Relaxed structures from a DFT study of an O vacancy in amorphous In-Ga-Zn oxide (In:Ga:Zn = 2:1:3)

They can include metastable forms and reference structures, such as a clean host or a free molecule. Learned potentials proposed many of the starting structures, and made any amorphous part.

A periodic cell (Ga12In24O89Zn36, charge +2), relaxed in r2SCAN:
161
Lattice="12.5601 0 0 0 12.5601 0 0 0 12.5601" pbc="T T T"
O 3.137 0.559 0.052
O 12.46 1.36 0.07
In 8.482 2.594 0.294
O 5.634 2.191 0.409
O 8.724 4.843 0.443
Zn 10.619 5.135 0.407
O 0.917 11.051 0.355
Zn 2.956 8.326 0.529
In 9.191 9.735 0.454
Ga 6.079 0.434 0.63
O 7.826 0.642 1.013
In 3.515 2.515 1.022
Zn 12.287 7.823 1.041
O 10.292 11.636 1.097
O 7.103 9.916 1.155
O 10.208 1.737 1.278
In 3.067 11.3 1.334
O 1.369 3.169 1.398
O 6.658 6.491 1.39
O 3.696 4.852 1.488
O 11.909 5.942 1.505
In 1.593 5.359 1.69
O 1.633 7.494 1.701
O 5.238 11.887 1.827
Zn 12.171 11.186 1.86
In 12.204 2.056 2.081
Ga 9.154 0.228 2.215
Ga 7.732 5.152 2.203
Zn 7.381 8.136 2.21
O 9.291 8.732 2.295
O 7.966 3.271 2.353
Zn 5.004 5.912 2.434
O 12.212 9.273 2.428
O 3.383 9.512 2.586
Ga 6.463 10.813 2.841
O 2.633 0.05 2.879
O 4.463 2.334 2.946
O 12.342 0.213 3.006
O 9.031 6.007 3.142
Zn 10.954 5.638 3.173
O 11.459 3.643 3.332
O 8.073 11.605 3.348
Zn 4.4 0.436 3.429
Zn 6.238 3.06 3.359
In 1.543 8.993 3.421
Ga 10.71 8.808 3.459
Zn 9.487 3.032 3.686
O 6.291 4.989 3.685
O 6.462 9.146 3.723
O 9.565 1.064 3.847
O 1.806 4.852 3.796
Zn 3.166 3.397 3.916
O 4.32 6.849 4.018
Zn 4.534 8.822 4.049
O 11.119 7.21 4.332
Zn 10.934 12.329 4.336
O 5.578 11.911 4.433
O 10.665 10.373 4.473
In 1.39 0.057 4.587
O 1.113 10.585 4.626
O 1.716 2.21 4.712
Zn 2.589 6.32 4.748
Zn 8.776 10.292 4.749
In 0.307 3.719 4.926
O 7.09 2.454 4.993
In 7.39 0.358 5.144
In 8.747 6.375 5.151
O 1.638 7.901 5.224
O 9.518 4.256 5.3
O 4.176 3.651 5.614
In 5.256 5.583 5.611
O 8.759 8.499 5.612
Zn 12.423 7.276 5.79
O 12.076 12.384 5.905
O 4.639 9.314 6.014
Zn 12.323 10.374 5.99
O 6.909 6.678 6.25
In 6.736 8.926 6.247
O 7.63 11.026 6.154
Zn 4.732 11.826 6.216
O 2.887 0.202 6.265
Zn 8.507 2.848 6.276
O 0.211 5.38 6.293
Zn 2.924 2.161 6.358
Zn 5.734 2.821 6.5
O 11.834 2.752 6.519
O 8.94 0.951 6.589
O 3.431 6.324 6.641
O 5.812 0.951 6.742
Zn 10.84 1.058 6.709
O 11.69 8.735 6.882
In 10.811 4.546 7.087
In 3.009 8.416 7.115
O 9.601 6.277 7.163
Zn 9.859 8.271 7.249
O 1.617 9.94 7.549
O 6.062 4.447 7.649
Zn 8.431 11.866 7.699
O 2.107 3.13 7.82
In 1.924 5.29 7.751
O 8.93 3.599 8.025
In 2.38 11.77 8.109
In 7.888 5.512 8.224
O 4.567 11.608 8.229
O 7.065 9.361 8.275
O 10.196 11.326 8.409
O 0.607 0.235 8.536
In 0.243 2.372 8.496
Zn 0.283 8.79 8.464
Zn 5.77 0.654 8.625
O 1.356 7.155 8.61
O 10.835 1.482 8.823
O 11.99 4.354 8.863
Zn 5.378 10.031 8.915
O 3.818 8.782 9.112
O 7.631 0.353 9.15
Zn 5.076 5.112 9.178
O 9.435 8.427 9.193
Ga 11.525 12.349 9.212
In 8.863 2.083 9.504
O 3.187 5.056 9.457
O 6.674 6.743 9.566
Ga 10.09 10.07 9.723
Zn 3.05 3.037 9.759
O 4.786 1.808 9.878
Ga 7.6 8.464 9.879
O 11.903 9.704 9.855
O 9.149 5.471 10.06
Ga 10.934 4.988 10.214
O 2.634 11.699 10.26
O 1.322 2.171 10.377
Zn 4.859 7.645 10.366
Zn 2.941 9.767 10.609
In 1.459 6.772 10.677
O 6.054 9.184 10.685
Zn 4.213 0.174 10.932
O 11.778 6.51 10.856
O 7.502 2.879 10.979
Zn 10.255 7.607 10.954
O 11.784 11.967 11.032
Zn 7.906 12.197 10.963
O 5.694 4.855 11.133
O 8.919 10.541 11.065
Ga 5.602 2.942 11.237
O 9.364 1.023 11.314
O 1.422 8.762 11.423
In 1.284 0.231 11.505
In 7.551 5.849 11.54
O 3.56 7.076 11.642
O 8.421 7.826 11.616
Ga 12.537 9.956 11.608
O 5.991 12.061 11.579
O 3.63 3.304 11.653
O 11.132 3.813 11.655
In 0.609 3.359 11.907
Zn 3.793 5.206 12.041
O 1.503 5.232 12.071
Ga 10.785 0.492 12.347
Zn 5.786 10.111 12.328
O 11.153 8.925 12.389
O 3.825 9.97 12.409

A periodic cell (Ga12In24O89Zn36, charge +2), relaxed in HSE06:
161
Lattice="12.5601 0 0 0 12.5601 0 0 0 12.5601" pbc="T T T"
O 3.125 0.558 0.068
O 12.475 1.339 0.084
In 8.561 2.647 0.279
Zn 10.707 5.281 0.265
O 0.922 11.049 0.345
O 5.606 2.178 0.404
O 8.781 4.896 0.418
In 9.223 9.812 0.494
Ga 6.112 0.448 0.624
Zn 2.977 8.329 0.566
O 7.85 0.698 1.001
In 3.511 2.526 1.01
Zn 12.306 7.837 1.073
O 7.13 9.949 1.137
O 10.304 11.669 1.11
O 10.234 1.756 1.263
In 3.089 11.3 1.335
O 1.363 3.166 1.391
O 6.658 6.502 1.429
O 3.687 4.862 1.488
O 11.944 5.952 1.53
In 1.592 5.356 1.695
O 1.649 7.49 1.723
O 5.262 11.905 1.821
Zn 12.202 11.207 1.859
In 12.208 2.062 2.089
Ga 9.157 0.271 2.21
Ga 7.772 5.182 2.168
Zn 7.391 8.161 2.185
O 7.986 3.313 2.319
O 9.303 8.76 2.294
O 12.23 9.293 2.442
Zn 5.018 5.89 2.453
O 3.378 9.505 2.582
Ga 6.476 10.836 2.829
O 4.458 2.348 2.928
O 2.646 12.556 2.905
O 12.37 0.227 3.006
Zn 10.963 5.645 3.163
O 9.044 6.014 3.156
Zn 6.259 3.072 3.335
O 11.489 3.643 3.346
Zn 4.408 0.453 3.408
In 1.551 9.008 3.433
O 8.069 11.647 3.351
Ga 10.722 8.816 3.459
Zn 9.508 3.052 3.661
O 6.293 4.98 3.709
O 6.469 9.174 3.691
O 9.613 1.091 3.814
O 1.805 4.849 3.797
Zn 3.163 3.39 3.92
O 4.32 6.834 4.034
Zn 4.558 8.804 4.029
O 11.143 7.226 4.318
Zn 10.945 12.338 4.32
O 5.566 11.928 4.441
O 10.649 10.38 4.467
In 1.395 0.048 4.597
O 1.113 10.582 4.647
O 1.706 2.206 4.717
Zn 8.758 10.282 4.735
Zn 2.583 6.318 4.755
In 0.317 3.725 4.937
O 7.085 2.414 4.965
In 8.726 6.364 5.145
In 7.367 0.335 5.156
O 1.649 7.911 5.219
O 9.514 4.251 5.294
O 4.157 3.658 5.62
In 5.25 5.58 5.608
O 8.753 8.484 5.607
Zn 12.432 7.274 5.781
O 12.075 12.386 5.894
O 4.667 9.276 5.998
Zn 12.271 10.375 5.96
Zn 8.518 2.814 6.239
O 6.9 6.673 6.225
O 7.634 11.011 6.16
Zn 4.718 11.889 6.227
O 2.865 0.216 6.294
O 0.216 5.378 6.301
In 6.747 8.911 6.251
Zn 2.874 2.183 6.376
O 8.963 0.919 6.532
Zn 5.728 2.817 6.454
O 11.844 2.764 6.527
Zn 10.863 1.069 6.712
O 3.409 6.346 6.661
O 5.83 0.959 6.763
O 11.697 8.731 6.884
In 10.802 4.538 7.072
O 9.584 6.255 7.146
In 3.046 8.442 7.078
Zn 9.865 8.246 7.244
O 6.07 4.44 7.604
O 1.655 9.914 7.591
Zn 8.461 11.887 7.682
O 2.073 3.159 7.837
In 1.926 5.313 7.785
O 8.918 3.557 7.994
In 2.369 11.766 8.123
In 7.877 5.473 8.18
O 4.557 11.607 8.233
O 7.032 9.318 8.268
O 10.207 11.329 8.431
O 0.605 0.246 8.533
In 0.231 2.388 8.514
Zn 0.294 8.781 8.467
Zn 5.777 0.649 8.641
O 1.23 7.069 8.726
O 10.836 1.484 8.819
O 11.933 4.355 8.863
Zn 5.352 10.009 8.9
O 7.652 0.362 9.143
O 3.786 8.765 9.109
Zn 5.11 5.126 9.156
O 9.414 8.43 9.188
Ga 11.529 12.362 9.221
O 3.23 5.048 9.441
In 8.864 2.089 9.506
O 6.631 6.695 9.509
Ga 10.075 10.066 9.728
Zn 3.043 3.054 9.778
O 4.797 1.805 9.896
Ga 7.56 8.406 9.853
O 11.871 9.645 9.881
O 9.09 5.388 10
Ga 10.861 4.927 10.21
O 2.629 11.701 10.268
O 1.309 2.178 10.389
Zn 4.822 7.642 10.367
Zn 2.92 9.762 10.625
O 6.032 9.162 10.668
In 1.439 6.766 10.751
Zn 4.211 0.182 10.956
O 7.522 2.874 11.002
Zn 10.213 7.653 10.972
O 11.802 11.959 11.027
Zn 7.929 12.205 10.956
O 5.713 4.84 11.139
O 11.604 6.397 11.086
O 8.945 10.547 11.095
Ga 5.613 2.935 11.248
O 9.392 1.025 11.298
O 1.395 8.754 11.443
In 1.292 0.227 11.517
In 7.569 5.795 11.49
O 11.1 3.749 11.645
O 8.353 7.772 11.554
Ga 12.518 9.959 11.614
O 6.009 12.068 11.581
O 3.635 3.31 11.658
O 3.535 7.071 11.659
In 0.572 3.342 11.917
Zn 3.817 5.204 12.045
O 1.466 5.209 12.075
Ga 10.799 0.502 12.343
Zn 5.807 10.117 12.301
O 11.14 8.938 12.416
O 3.833 9.972 12.418

A periodic cell (Ga12In24O89Zn36, charge +2), relaxed in r2SCAN:
161
Lattice="12.5601 0 0 0 12.5601 0 0 0 12.5601" pbc="T T T"
O 3.123 0.575 0.069
In 9.199 9.73 0.346
O 0.937 11.104 0.264
In 8.419 2.619 0.408
Zn 10.672 5.027 0.425
Zn 2.92 8.338 0.43
O 5.675 2.242 0.5
O 8.765 4.817 0.522
Ga 6.084 0.465 0.662
Zn 12.265 7.816 0.96
O 10.298 11.657 0.997
O 7.818 0.679 1.068
In 3.545 2.548 1.064
O 7.112 9.887 1.084
O 10.221 1.758 1.241
In 3.051 11.312 1.316
O 1.397 3.211 1.369
O 6.726 6.451 1.364
O 3.715 4.911 1.508
O 11.924 5.938 1.477
O 1.628 7.52 1.63
In 1.586 5.384 1.707
Zn 12.192 11.258 1.762
O 5.246 11.895 1.85
In 12.227 2.145 2.032
Ga 9.203 0.205 2.147
Zn 7.432 8.125 2.159
O 9.309 8.757 2.208
Ga 7.816 5.145 2.273
O 12.229 9.353 2.255
Zn 5.061 5.909 2.449
O 7.936 3.264 2.513
O 3.344 9.552 2.567
Ga 6.5 10.778 2.713
O 2.653 0.06 2.853
O 12.296 0.272 2.934
O 4.486 2.383 2.984
Zn 11.038 5.663 3.214
O 9.109 6.045 3.202
O 8.107 11.534 3.248
Ga 10.765 8.857 3.321
O 11.47 3.649 3.407
In 1.491 8.978 3.354
Zn 4.399 0.487 3.457
O 6.454 9.16 3.647
Zn 6.199 3.169 3.659
O 9.464 1.044 3.833
Zn 9.552 3.048 3.754
O 1.747 4.858 3.81
O 6.447 5.131 3.778
Zn 3.135 3.42 3.931
O 4.277 6.89 3.958
Zn 4.527 8.834 3.959
O 11.392 7.335 4.114
Zn 10.924 12.338 4.274
O 10.64 10.388 4.381
In 1.355 0.027 4.506
O 0.982 10.574 4.523
O 5.618 12.06 4.508
Zn 8.761 10.169 4.635
O 1.751 2.147 4.653
Zn 2.542 6.337 4.715
In 7.557 0.312 4.951
In 0.38 3.661 5.098
In 8.465 6.278 5.156
O 1.664 7.959 5.197
O 9.229 4.192 5.346
O 6.705 2.263 5.357
O 4.258 3.911 5.427
O 8.746 8.43 5.543
In 5.174 5.755 5.62
Zn 12.419 7.338 5.738
O 4.623 9.398 5.942
Zn 12.222 10.391 5.917
O 12.005 12.395 5.869
Zn 4.571 11.447 6.019
O 7.659 11.011 6.052
O 2.856 12.553 6.102
O 0.008 5.461 6.242
O 6.749 6.86 6.277
In 6.757 9.006 6.269
Zn 2.861 2.005 6.391
O 11.578 2.74 6.43
Zn 8.278 2.827 6.404
O 8.821 0.934 6.575
O 3.354 6.394 6.639
Zn 10.722 1.017 6.695
Zn 5.441 3.025 6.713
O 11.652 8.762 6.855
In 10.678 4.549 7.028
O 9.439 6.25 7.144
In 2.98 8.449 7.083
O 1.619 3.31 7.177
Zn 9.834 8.206 7.181
O 1.632 9.974 7.544
In 1.808 5.322 7.692
Zn 8.313 11.824 7.693
O 4.208 2.033 7.781
O 6.077 4.605 7.754
O 4.675 11.677 8.024
In 2.405 11.82 8.047
O 8.853 3.6 8.11
O 7.162 9.528 8.284
In 0.169 2.408 8.405
In 7.889 5.526 8.418
Zn 0.282 8.82 8.411
O 10.14 11.371 8.355
O 0.604 0.267 8.458
Zn 5.554 0.807 8.583
O 1.372 7.194 8.584
O 10.799 1.475 8.807
O 11.911 4.369 8.788
Zn 5.42 10.141 8.893
O 7.456 0.44 9.041
O 3.884 8.853 9.034
Ga 11.53 12.345 9.149
Zn 4.965 5.08 9.225
O 9.46 8.397 9.158
O 3.091 4.824 9.322
In 8.827 2.078 9.551
Zn 3.272 2.837 9.645
Ga 10.099 10.063 9.618
O 6.737 6.857 9.675
O 11.928 9.82 9.761
Ga 7.649 8.593 9.926
O 4.93 1.731 10.197
O 1.419 2.197 10.204
Ga 10.986 4.99 10.221
O 9.199 5.536 10.187
O 2.705 11.741 10.187
Zn 4.919 7.685 10.285
Zn 2.961 9.789 10.533
In 1.44 6.811 10.644
O 6.045 9.277 10.642
O 11.824 6.549 10.778
Zn 7.837 12.173 10.843
Zn 10.24 7.566 10.897
O 8.835 10.485 10.913
Zn 4.244 0.121 11.044
O 11.802 12.023 10.977
O 7.556 2.966 11.072
O 5.68 4.898 11.152
O 9.304 0.939 11.276
Ga 5.655 3.002 11.348
O 1.431 8.814 11.346
In 1.308 0.269 11.43
O 3.573 7.101 11.52
Ga 12.539 10.002 11.539
O 11.291 3.821 11.631
O 6.028 12.04 11.647
O 3.563 3.335 11.693
In 7.54 5.92 11.668
O 8.448 7.888 11.666
In 0.817 3.384 11.809
Zn 3.753 5.24 12.053
O 1.54 5.313 12.072
Ga 10.803 0.558 12.27
O 11.16 8.944 12.277
Zn 5.754 10.111 12.319
O 3.805 9.992 12.37
O 12.494 1.423 12.558

A periodic cell (Ga12In24O89Zn36, charge +2), relaxed in HSE06:
161
Lattice="12.5601 0 0 0 12.5601 0 0 0 12.5601" pbc="T T T"
O 12.484 1.407 0.002
O 3.112 0.574 0.093
In 9.214 9.732 0.342
O 0.93 11.093 0.279
In 8.435 2.622 0.407
Zn 10.661 5.036 0.424
Zn 2.912 8.337 0.439
O 5.655 2.228 0.504
O 8.752 4.814 0.52
Ga 6.087 0.466 0.67
O 7.827 0.679 1.042
Zn 12.262 7.813 0.979
O 7.132 9.882 1.042
O 10.301 11.662 1.015
In 3.538 2.568 1.052
O 10.221 1.759 1.235
O 6.726 6.456 1.326
In 3.057 11.311 1.324
O 1.375 3.204 1.354
O 3.677 4.907 1.47
O 11.908 5.935 1.494
O 1.617 7.505 1.636
In 1.572 5.376 1.69
Zn 12.191 11.245 1.783
O 5.272 11.892 1.873
In 12.217 2.136 2.029
Ga 9.197 0.221 2.144
Zn 7.443 8.111 2.137
O 9.308 8.759 2.197
Ga 7.781 5.134 2.27
O 12.217 9.329 2.291
Zn 5.027 5.909 2.384
O 7.951 3.256 2.498
O 3.321 9.547 2.551
Ga 6.551 10.755 2.643
O 2.654 0.009 2.887
O 12.31 0.281 2.937
O 4.451 2.383 2.965
Zn 11.007 5.659 3.214
O 9.063 6.037 3.203
Ga 10.741 8.847 3.338
O 8.088 11.562 3.255
O 11.479 3.636 3.406
In 1.49 8.995 3.355
Zn 4.391 0.487 3.462
Zn 6.19 3.139 3.62
O 6.451 9.176 3.609
O 6.367 5.09 3.665
O 9.465 1.044 3.825
Zn 9.552 3.051 3.752
O 1.738 4.854 3.794
O 4.255 6.909 3.901
Zn 4.532 8.849 3.937
Zn 3.128 3.413 3.953
O 11.278 7.314 4.176
Zn 10.931 12.352 4.266
O 10.625 10.396 4.365
In 1.354 0.024 4.528
O 0.965 10.58 4.521
O 5.592 12.163 4.599
O 1.753 2.147 4.697
Zn 2.535 6.344 4.687
Zn 8.759 10.212 4.668
In 7.538 0.333 4.96
In 0.384 3.667 5.089
In 8.545 6.326 5.172
O 1.645 7.957 5.167
O 6.746 2.307 5.332
O 9.275 4.224 5.35
O 4.253 3.965 5.421
In 5.181 5.784 5.514
O 8.756 8.463 5.571
Zn 12.42 7.324 5.729
O 4.627 9.41 5.931
Zn 12.188 10.388 5.896
O 11.993 12.395 5.866
O 6.749 6.876 6.125
O 7.652 11.031 6.072
Zn 4.557 11.477 6.06
O 2.81 12.54 6.149
O 0.039 5.446 6.245
In 6.754 9.005 6.245
Zn 2.853 1.984 6.439
O 11.614 2.758 6.442
Zn 8.306 2.855 6.395
O 8.841 0.952 6.546
O 3.37 6.431 6.608
Zn 10.747 1.045 6.702
Zn 5.458 3.078 6.678
O 11.663 8.756 6.856
In 10.712 4.559 7.033
In 3.006 8.461 7.07
O 1.648 3.314 7.248
O 9.45 6.253 7.167
Zn 9.843 8.222 7.205
O 1.659 9.945 7.574
O 4.279 2.032 7.735
O 6.162 4.613 7.736
In 1.895 5.323 7.694
Zn 8.362 11.879 7.675
O 8.895 3.58 8.12
O 4.651 11.671 8.064
In 2.382 11.8 8.078
O 7.114 9.436 8.257
In 0.175 2.422 8.425
In 7.94 5.484 8.45
Zn 0.29 8.8 8.411
O 10.156 11.373 8.376
O 0.603 0.277 8.46
Zn 5.559 0.803 8.585
O 1.356 7.141 8.616
O 10.81 1.478 8.808
O 11.88 4.356 8.805
Zn 5.411 10.114 8.874
O 7.474 0.445 9.04
O 3.868 8.845 9.04
Zn 5.065 5.085 9.218
O 9.442 8.42 9.167
Ga 11.537 12.359 9.16
O 3.192 4.821 9.293
In 8.84 2.07 9.556
Ga 10.095 10.077 9.644
Zn 3.273 2.855 9.657
O 6.721 6.81 9.669
O 11.912 9.773 9.78
Ga 7.623 8.534 9.893
O 4.918 1.73 10.192
O 1.412 2.198 10.228
Ga 10.975 4.982 10.235
O 9.189 5.519 10.21
O 2.68 11.742 10.209
Zn 4.892 7.694 10.299
Zn 2.947 9.789 10.545
O 6.053 9.259 10.629
In 1.4 6.819 10.667
O 11.795 6.535 10.816
Zn 10.232 7.581 10.894
O 8.87 10.519 10.95
Zn 7.843 12.188 10.854
O 11.819 12.006 10.977
Zn 4.228 0.137 11.057
O 7.559 2.91 11.084
O 5.713 4.875 11.17
O 9.336 0.935 11.261
Ga 5.66 2.984 11.355
O 1.419 8.811 11.357
In 1.306 0.262 11.461
O 3.552 7.098 11.527
Ga 12.531 10.001 11.545
O 11.281 3.819 11.644
O 8.434 7.883 11.644
O 3.579 3.326 11.689
In 7.531 5.93 11.694
O 6.021 12.051 11.653
In 0.786 3.373 11.815
Zn 3.739 5.23 12.012
O 1.518 5.293 12.05
Ga 10.805 0.538 12.276
O 11.161 8.946 12.296
Zn 5.757 10.122 12.286
O 3.806 9.996 12.381

A periodic cell (Ga12In24O89Zn36, charge +2), relaxed in r2SCAN:
161
Lattice="12.5601 0 0 0 12.5601 0 0 0 12.5601" pbc="T T T"
O 3.134 0.559 0.11
O 12.487 1.378 0.079
O 5.568 2.22 0.349
In 8.496 2.612 0.334
Zn 10.716 5.045 0.426
In 9.228 9.692 0.4
O 0.928 11.058 0.355
O 8.801 4.813 0.51
Zn 2.94 8.313 0.503
Ga 6.042 0.48 0.648
O 7.784 0.702 1.047
Zn 12.309 7.82 1.03
In 3.513 2.55 1.066
O 7.13 9.893 1.069
O 10.294 11.63 1.061
O 10.209 1.725 1.28
O 6.734 6.488 1.345
In 3.046 11.305 1.378
O 1.363 3.198 1.484
O 3.685 4.868 1.524
O 11.898 5.965 1.556
O 1.654 7.528 1.733
In 1.59 5.386 1.751
Zn 12.184 11.196 1.856
O 5.26 11.904 1.88
In 12.216 2.078 2.059
Ga 9.163 0.205 2.154
Ga 7.79 5.14 2.235
Zn 7.43 8.114 2.191
Zn 5.033 5.931 2.347
O 9.299 8.752 2.284
O 7.966 3.252 2.423
O 12.225 9.285 2.397
O 3.377 9.575 2.659
Ga 6.519 10.748 2.673
O 2.631 0.055 2.928
O 12.313 0.234 3.01
O 4.48 2.347 2.959
Zn 10.96 5.654 3.219
O 9.041 6.034 3.208
O 8.083 11.541 3.26
O 11.437 3.623 3.373
Ga 10.738 8.813 3.425
Zn 4.394 0.452 3.479
Zn 6.229 3.087 3.459
In 1.55 8.959 3.453
O 6.355 5.048 3.615
Zn 9.507 3.023 3.713
O 6.465 9.168 3.654
O 9.475 1.024 3.846
O 1.773 4.829 3.845
O 4.246 6.883 3.915
Zn 3.172 3.374 3.986
Zn 4.54 8.862 4.072
O 11.172 7.251 4.317
Zn 10.905 12.3 4.305
O 10.599 10.361 4.454
In 1.357 0.016 4.611
O 0.986 10.544 4.6
O 5.611 12.142 4.608
Zn 8.704 10.163 4.674
O 1.795 2.181 4.842
Zn 2.594 6.253 4.814
In 7.583 0.313 4.971
In 0.322 3.648 4.953
O 6.967 2.357 5.128
In 8.671 6.332 5.216
O 9.417 4.207 5.334
O 1.686 7.854 5.277
In 5.278 5.759 5.404
O 4.286 3.931 5.47
O 8.731 8.456 5.654
Zn 12.429 7.311 5.787
O 11.998 12.368 5.896
O 4.668 9.1 6.038
Zn 12.205 10.365 5.968
O 7.632 11.017 6.098
O 0.085 5.376 6.246
O 2.743 0.006 6.262
Zn 8.421 2.829 6.347
O 6.849 6.715 6.272
Zn 4.706 12.102 6.279
In 6.739 8.947 6.352
Zn 3.001 1.996 6.514
O 11.776 2.717 6.515
Zn 5.704 3.049 6.503
O 8.867 0.931 6.616
Zn 10.776 1.016 6.735
O 3.452 6.229 6.819
O 11.654 8.732 6.898
O 4.85 1.48 7.057
In 10.743 4.504 7.085
O 9.516 6.225 7.225
In 3.011 8.343 7.187
Zn 9.842 8.208 7.276
O 1.647 9.875 7.591
Zn 8.331 11.796 7.718
O 2.07 3.133 7.788
O 6.088 4.479 7.804
In 1.576 5.245 7.817
O 8.917 3.578 8.086
In 2.387 11.693 8.141
O 4.64 11.633 8.219
O 7.16 9.478 8.345
Zn 4.483 5.236 8.359
In 7.875 5.47 8.45
O 10.129 11.338 8.415
O 0.59 0.156 8.496
In 0.243 2.292 8.467
Zn 0.261 8.801 8.474
O 1.352 7.195 8.577
Zn 5.652 0.799 8.664
O 10.835 1.434 8.822
O 12.064 4.357 8.803
Zn 5.405 10.055 8.957
O 7.512 0.401 9.11
O 3.888 8.749 9.143
O 9.464 8.392 9.222
Ga 11.533 12.281 9.209
In 8.889 2.03 9.516
O 2.98 5.07 9.477
O 6.779 6.802 9.738
Ga 10.09 10.052 9.702
Zn 3.037 3.036 9.783
O 11.925 9.819 9.816
O 4.763 1.939 10.038
Ga 7.655 8.536 9.975
Ga 11.053 4.988 10.223
O 9.246 5.487 10.184
O 1.294 2.096 10.32
O 2.688 11.709 10.277
Zn 4.959 7.554 10.36
Zn 3.007 9.761 10.622
O 11.865 6.577 10.682
In 1.532 6.79 10.658
O 6.058 9.2 10.706
Zn 10.265 7.521 10.935
Zn 7.862 12.176 10.923
Zn 4.204 0.242 11.002
O 7.606 2.933 10.982
O 8.86 10.503 11.005
O 11.795 11.987 11.043
Ga 5.759 3.034 11.222
O 9.34 0.966 11.32
O 1.452 8.791 11.391
In 1.294 0.233 11.515
O 5.702 4.852 11.48
O 11.322 3.825 11.647
O 3.593 7.082 11.625
Ga 0.001 9.966 11.592
O 5.979 12.088 11.605
In 7.539 5.913 11.704
O 8.496 7.865 11.711
O 3.177 3.374 11.752
In 0.863 3.393 11.906
Zn 3.812 5.207 12.076
O 1.392 5.397 12.177
Ga 10.817 0.51 12.326
O 11.192 8.915 12.349
Zn 5.752 10.134 12.316
O 3.816 9.974 12.458

A periodic cell (Ga12In24O89Zn36, charge +2), relaxed in HSE06:
161
Lattice="12.5601 0 0 0 12.5601 0 0 0 12.5601" pbc="T T T"
O 3.124 0.555 0.129
O 12.489 1.364 0.09
In 8.522 2.624 0.341
O 5.549 2.207 0.356
Zn 10.731 5.059 0.408
In 9.236 9.697 0.392
O 0.927 11.061 0.356
O 8.808 4.82 0.509
Zn 2.935 8.315 0.512
Ga 6.052 0.48 0.651
O 7.792 0.72 1.038
Zn 12.304 7.817 1.037
O 7.146 9.9 1.043
In 3.511 2.561 1.064
O 10.296 11.641 1.066
O 10.217 1.731 1.277
O 6.747 6.49 1.336
In 3.051 11.3 1.381
O 1.352 3.194 1.482
O 3.667 4.866 1.506
O 11.898 5.959 1.567
In 1.586 5.381 1.75
O 1.645 7.516 1.735
Zn 12.189 11.196 1.859
O 5.279 11.904 1.886
Ga 9.163 0.218 2.146
In 12.216 2.076 2.062
Ga 7.796 5.14 2.231
Zn 7.438 8.119 2.172
Zn 5.027 5.922 2.308
O 9.307 8.747 2.263
O 7.984 3.256 2.416
O 12.223 9.28 2.405
O 3.352 9.565 2.647
Ga 6.549 10.745 2.637
O 2.639 0.007 2.952
O 12.326 0.242 3.009
O 4.466 2.349 2.951
Zn 10.959 5.652 3.224
O 9.035 6.017 3.229
O 8.079 11.557 3.26
Zn 6.237 3.071 3.443
O 11.456 3.609 3.391
Ga 10.731 8.811 3.418
Zn 4.397 0.452 3.474
In 1.541 8.961 3.451
O 6.335 5.025 3.558
O 6.461 9.18 3.619
Zn 9.518 3.026 3.718
O 9.473 1.024 3.834
O 1.763 4.829 3.844
O 4.244 6.88 3.885
Zn 3.166 3.373 3.996
Zn 4.544 8.857 4.047
O 11.159 7.255 4.322
Zn 10.912 12.314 4.291
O 10.589 10.366 4.431
In 1.359 -0.001 4.618
O 0.971 10.538 4.597
O 5.609 12.203 4.648
Zn 8.704 10.18 4.692
O 1.79 2.175 4.849
Zn 2.602 6.251 4.814
In 7.581 0.319 4.967
In 0.331 3.648 4.97
O 6.975 2.362 5.128
In 8.688 6.345 5.228
O 9.43 4.215 5.349
In 5.303 5.766 5.33
O 1.685 7.856 5.255
O 4.288 3.981 5.455
O 8.741 8.463 5.661
Zn 12.438 7.304 5.778
Zn 12.157 10.361 5.932
O 11.991 12.369 5.884
O 4.678 9.092 6.018
O 7.635 11.027 6.107
O 6.837 6.745 6.171
O 0.096 5.372 6.266
In 6.741 8.939 6.333
Zn 4.69 12.142 6.302
O 2.72 12.556 6.282
Zn 8.431 2.834 6.351
Zn 2.951 1.977 6.542
O 11.782 2.735 6.529
Zn 5.679 3.049 6.467
O 8.887 0.934 6.583
Zn 10.799 1.033 6.74
O 3.426 6.255 6.812
O 11.661 8.727 6.896
O 4.811 1.517 7.089
In 10.748 4.51 7.091
O 9.493 6.212 7.24
In 3.042 8.356 7.172
Zn 9.847 8.201 7.285
O 1.691 9.854 7.628
O 6.136 4.5 7.742
Zn 8.369 11.842 7.699
O 2.027 3.144 7.785
In 1.595 5.254 7.837
O 8.933 3.56 8.103
O 4.636 11.646 8.238
In 2.377 11.69 8.157
Zn 4.51 5.237 8.273
O 7.128 9.41 8.324
O 10.139 11.342 8.43
O 0.589 0.167 8.488
In 0.232 2.305 8.491
In 7.892 5.429 8.486
Zn 0.273 8.803 8.466
O 1.307 7.155 8.646
Zn 5.648 0.813 8.675
O 10.84 1.433 8.828
O 12.034 4.359 8.815
Zn 5.401 10.043 8.934
O 7.525 0.421 9.101
O 3.886 8.746 9.139
O 9.455 8.408 9.227
Ga 11.543 12.286 9.215
O 3.049 5.035 9.436
In 8.902 2.028 9.532
O 6.776 6.765 9.745
Ga 10.087 10.061 9.716
Zn 3.045 3.041 9.792
O 11.917 9.803 9.825
Ga 7.635 8.494 9.952
O 4.774 1.94 10.063
Ga 11.041 4.968 10.241
O 9.239 5.469 10.199
O 1.288 2.095 10.33
O 2.676 11.715 10.286
Zn 4.939 7.558 10.363
Zn 2.997 9.76 10.627
In 1.487 6.804 10.702
O 6.061 9.188 10.693
O 11.827 6.541 10.787
Zn 10.246 7.53 10.925
Zn 7.87 12.189 10.919
Zn 4.196 0.251 11.024
O 7.617 2.91 11.004
O 8.886 10.528 11.025
O 11.811 11.985 11.042
Ga 5.775 3.028 11.243
O 9.36 0.968 11.318
O 1.44 8.798 11.404
In 1.298 0.234 11.532
O 5.719 4.838 11.512
O 3.57 7.08 11.624
Ga 12.552 9.975 11.595
O 5.984 12.095 11.61
O 11.329 3.806 11.655
In 7.535 5.919 11.723
O 8.479 7.864 11.698
O 3.16 3.361 11.76
In 0.864 3.381 11.915
Zn 3.802 5.198 12.05
O 1.393 5.379 12.173
Ga 10.824 0.505 12.329
Zn 5.758 10.141 12.29
O 11.189 8.927 12.356
O 3.82 9.976 12.464
